Relaxed surfaces of Mn6CB5 (Amm2)

Miller indices refer to the conventional cell with roughly a = 8.8 Å, b = 3.0 Å, c = 7.6 Å. A slab's termination, or an adsorbate's site, needn't be the most stable one. Unless it was free, the lattice is the bulk crystal's, which may come from another functional.

A (311) slab (30 B, 6 C and 36 Mn atoms, net moment 84.9 μB), relaxed in r2SCAN with the first 24 atoms held:
72
Lattice="4.1117 0 0 -0.8188 12.0876 0 0 0 25.1337" pbc="T T F"
B 2.941 0.091 11.201
B -0.095 4.155 11.223
B 1.002 8.126 11.167
Mn 2.121 10.005 11.347
Mn -0.074 1.965 11.364
Mn 1.088 5.968 11.374
Mn 1.969 3.579 11.793
Mn 3.067 7.577 11.763
Mn 0.052 11.622 11.778
B 1.971 1.407 11.941
B 0.054 9.449 11.925
C 3.141 5.408 11.954
B 2.919 2.214 13.236
B -0.095 6.185 13.18
B 1.024 10.237 13.214
Mn 2.94 0.024 13.377
Mn -0.01 4.026 13.387
Mn 1.023 8.064 13.36
Mn 0.871 1.638 13.806
Mn 1.969 5.636 13.776
Mn 3.067 9.681 13.791
B 3.069 7.508 13.939
C 2.044 3.467 13.967
B 0.054 11.554 13.955
B 1.039 3.933 7.248
B 2.088 8.024 7.237
B 3.262 11.982 7.219
Mn 1.01 1.798 7.276
Mn 2.102 5.866 7.279
Mn 3.28 9.865 7.269
B 3.076 1.234 7.77
Mn 3.066 3.417 7.8
B 0.053 5.284 7.79
Mn 0.053 7.472 7.804
C 1.244 9.311 7.774
Mn 1.176 11.445 7.77
B 2.089 10.058 9.143
B -0.096 2.021 9.175
B 0.976 6.082 9.193
Mn 2.165 7.911 9.35
Mn 3.21 11.945 9.336
Mn 1.016 3.908 9.362
Mn 1.969 1.469 9.768
Mn 3.062 5.52 9.783
Mn 0.049 9.516 9.756
B 3.063 3.345 9.93
C 0.114 7.349 9.937
B 1.148 11.385 9.909
B 1.832 0.272 15.235
B 2.924 4.246 15.199
B -0.07 8.297 15.225
Mn 3.005 2.084 15.417
Mn -0.07 6.123 15.369
Mn 1.017 10.171 15.385
Mn 0.878 3.687 15.798
Mn 1.976 7.739 15.795
Mn 3.074 11.777 15.833
C 0.988 1.539 15.986
B 1.993 5.577 15.972
B 3.083 9.616 15.98
Mn 1.867 0.148 17.343
B 1.801 2.3 17.349
Mn 2.945 4.171 17.358
B 2.935 6.376 17.365
Mn -0.089 8.251 17.353
B -0.128 10.435 17.435
C 3.028 11.705 17.839
Mn 3.886 1.697 17.926
B 0.855 3.67 17.914
Mn 0.889 5.809 17.874
B 1.944 7.727 17.912
Mn 1.961 9.855 17.906

A (100) slab (20 B, 4 C and 24 Mn atoms, net moment 56.6 μB), relaxed in r2SCAN:
48
Lattice="4.1117 0 0 1.9165 5.5934 0 0 0 31.683" pbc="T T F"
Mn 1.073 0.415 7.152
C 3.047 1.056 7.337
B 4.01 1.647 8.46
Mn 2.001 2.428 8.521
B 2.958 4.411 8.573
Mn 4.988 5.178 8.608
Mn 1.016 0.402 10.031
B 3.077 1.212 10.042
Mn 4.022 3.195 9.995
B 1.962 3.997 10.02
B 4.046 1.596 11.49
Mn 1.981 2.391 11.478
B 2.946 4.378 11.487
Mn 4.987 5.185 11.492
Mn 1.025 0.406 12.952
B 3.071 1.209 12.952
Mn 4.04 3.202 12.951
B 1.974 4.002 12.952
B 4.022 1.582 14.431
Mn 1.972 2.389 14.411
B 2.924 4.376 14.43
Mn 4.987 5.188 14.411
Mn 1.09 0.43 15.84
C 3.144 1.236 15.841
Mn 4.105 3.226 15.843
C 2.047 4.033 15.842
B 4.021 1.579 17.253
Mn 1.973 2.391 17.272
B 2.924 4.379 17.252
Mn 4.986 5.186 17.272
Mn 1.026 0.405 18.732
B 3.071 1.205 18.731
Mn 4.039 3.202 18.731
B 1.973 4.005 18.731
B 4.043 1.582 20.196
Mn 1.973 2.388 20.191
B 2.949 4.392 20.193
Mn 4.996 5.188 20.205
B 1.98 4.009 21.641
Mn 1.008 0.398 21.688
B 3.06 1.2 21.663
Mn 4.03 3.198 21.652
B 4.056 1.614 23.11
Mn 1.974 2.381 23.075
B 2.912 4.443 23.223
Mn 5.015 5.225 23.161
C 1.949 3.853 24.346
Mn 4.087 3.212 24.531

A (001) slab (15 B, 3 C and 18 Mn atoms, net moment 49.2 μB), relaxed in r2SCAN with the first 12 atoms held:
36
Lattice="3.0044 0 0 0 8.7015 0 0 0 24.2262" pbc="T T F"
Mn 1.502 1.428 10.968
Mn 1.502 4.351 10.967
Mn 1.502 7.273 10.968
C 0 0 11.637
B 0 2.889 11.559
B 0 5.813 11.559
B 0 1.41 12.578
B 0 4.351 12.601
B 0 7.292 12.578
Mn 1.502 2.888 13.19
Mn 1.502 5.813 13.19
Mn 1.502 0 13.259
Mn 0 1.417 7.1
Mn 0 4.351 7.065
Mn 0 7.284 7.1
B 1.502 2.884 7.731
B 1.502 5.817 7.731
C 1.502 0 7.862
B 1.502 1.41 8.752
B 1.502 4.351 8.752
B 1.502 7.291 8.752
Mn 0 2.881 9.348
Mn 0 5.82 9.348
Mn 0 0 9.431
Mn 0 1.418 14.81
Mn 0 4.351 14.805
Mn 0 7.283 14.81
B 1.502 2.883 15.388
B 1.502 5.819 15.388
C 1.502 0 15.474
B 1.502 1.396 16.386
B 1.502 4.351 16.41
B 1.502 7.305 16.386
Mn 0 2.886 17.067
Mn 0 5.816 17.067
Mn 0 0 17.198

A (211) slab (25 B, 5 C and 30 Mn atoms, net moment 73.6 μB), relaxed in r2SCAN with the first 24 atoms held:
60
Lattice="4.1117 0 0 -1.9165 10.3442 0 0 0 26.1111" pbc="T T F"
B 3.069 4.238 10.937
Mn -0.074 0.7 11.033
Mn 1.969 2.369 11.141
B 1.002 9.165 11.222
B 1.971 0.267 11.709
Mn 1.088 7.089 11.845
Mn -1.045 8.743 11.913
B -0.095 5.281 12.05
C -0.971 6.653 12.523
Mn -0.074 3.161 12.615
Mn 1.969 4.828 12.721
B 2.941 1.291 12.819
B 1.971 2.726 13.29
Mn 1.023 9.532 13.386
Mn 0.871 0.857 13.494
B -0.095 7.653 13.574
B -1.043 9.099 14.061
Mn -0.01 5.577 14.198
Mn 1.969 7.231 14.266
B 2.919 3.769 14.402
C 2.044 5.141 14.876
Mn 2.94 1.648 14.967
Mn 0.871 3.315 15.074
B -0.073 10.122 15.172
Mn -0.702 10.037 7.126
B 2.144 8.241 7.396
C 1.358 9.587 7.758
Mn 2.116 6.163 7.877
Mn 0.075 7.816 8.065
B 1.052 4.281 8.192
B 0.063 5.701 8.474
B 3.968 0.351 8.731
Mn 1.004 2.231 8.667
Mn 3.063 3.893 8.849
B 3.067 1.796 9.27
Mn 2.186 8.596 9.486
Mn 0.054 10.256 9.574
B 0.999 6.767 9.701
C 0.112 8.158 10.181
Mn 1.02 4.67 10.279
Mn -1.041 6.332 10.384
B -0.091 2.792 10.47
B 0.892 1.229 15.646
Mn -0.07 8.032 15.721
Mn 1.98 9.694 15.834
B 2.931 6.152 15.918
B 1.992 7.607 16.413
Mn 2.997 4.065 16.558
Mn 0.871 5.735 16.592
B 1.82 2.247 16.878
Mn 1.845 0.132 17.261
C 0.959 3.606 17.312
Mn -0.213 1.79 17.464
B -1.17 8.665 17.628
B 1.949 10.082 17.922
Mn -1.168 6.516 18.06
Mn 0.895 8.201 18.225
B 1.757 4.668 18.256
B 0.871 6.127 18.686
Mn -0.236 4.268 19.007
